Relaxed structures from a DFT study of the aqueous cleavage of the Si-Si bond of Si(SiH3)F2-SiH3 (a cluster model of silicon) by HF; 2 further explicit waters

They can include metastable forms and fragments. Learned potentials proposed many of the starting structures.

The reactants' complex (3 F, 11 H, 2 O and 3 Si atoms, singlet), relaxed in B3LYP-D4 in a continuum of water:
19
pbc="F F F"
F 1.207 -0.563 -1.014
Si 1.417 0.714 -0.008
F 3.05 0.739 0.118
Si 0.583 0.169 2.127
Si 0.793 2.69 -1.126
F -1.324 0.769 -0.173
O -2.403 -1.375 -0.32
O -0.306 -2.993 -0.706
H -0.184 1.32 2.662
H 1.719 -0.12 3.043
H -0.288 -1.028 2.042
H 0.059 2.358 -2.372
H -0.06 3.514 -0.235
H 2.013 3.466 -1.474
H -1.796 -0.144 -0.225
H -2.823 -1.605 0.525
H -1.675 -2.047 -0.456
H -0.357 -3.539 -1.507
H 0.374 -2.324 -0.899

The products' complex (3 F, 11 H, 2 O and 3 Si atoms, singlet), relaxed in B3LYP-D4 in a continuum of water:
19
pbc="F F F"
F 0.679 1.665 0.083
Si -0.578 1.478 1.069
F -1.604 2.567 0.429
Si -1.7 -0.56 1.095
Si -0.281 0.378 -2.862
F -0.252 2.196 2.47
O 2.166 -1.773 0.179
O 1.142 -0.065 2.046
H -1.781 -1.026 2.499
H -3.066 -0.374 0.548
H -0.95 -1.527 0.264
H -0.802 -0.176 -4.136
H 0.375 1.683 -3.117
H -1.41 0.564 -1.918
H 3.114 -1.636 0.026
H 1.747 -1.548 -0.668
H 0.697 -0.572 -2.278
H 0.966 -0.559 2.861
H 1.536 -0.716 1.412

An intermediate (3 F, 11 H, 2 O and 3 Si atoms, singlet), relaxed in B3LYP-D4 in a continuum of water:
19
pbc="F F F"
F 1.068 -0.647 -1.054
Si 0.999 0.691 -0.062
F 2.703 0.704 0.102
Si 0.536 0.237 2.198
Si 0.835 2.773 -1.14
F -0.876 0.632 -0.304
O -2.262 -1.432 -0.232
O -0.409 -2.999 -0.813
H -0.243 1.361 2.788
H 1.753 0.043 3.033
H -0.302 -0.989 2.317
H 0.193 2.615 -2.475
H -0.023 3.69 -0.34
H 2.147 3.448 -1.343
H -1.746 -0.545 -0.232
H -2.576 -1.596 0.676
H -1.539 -2.168 -0.473
H -0.542 -3.485 -1.644
H 0.283 -2.334 -1.001
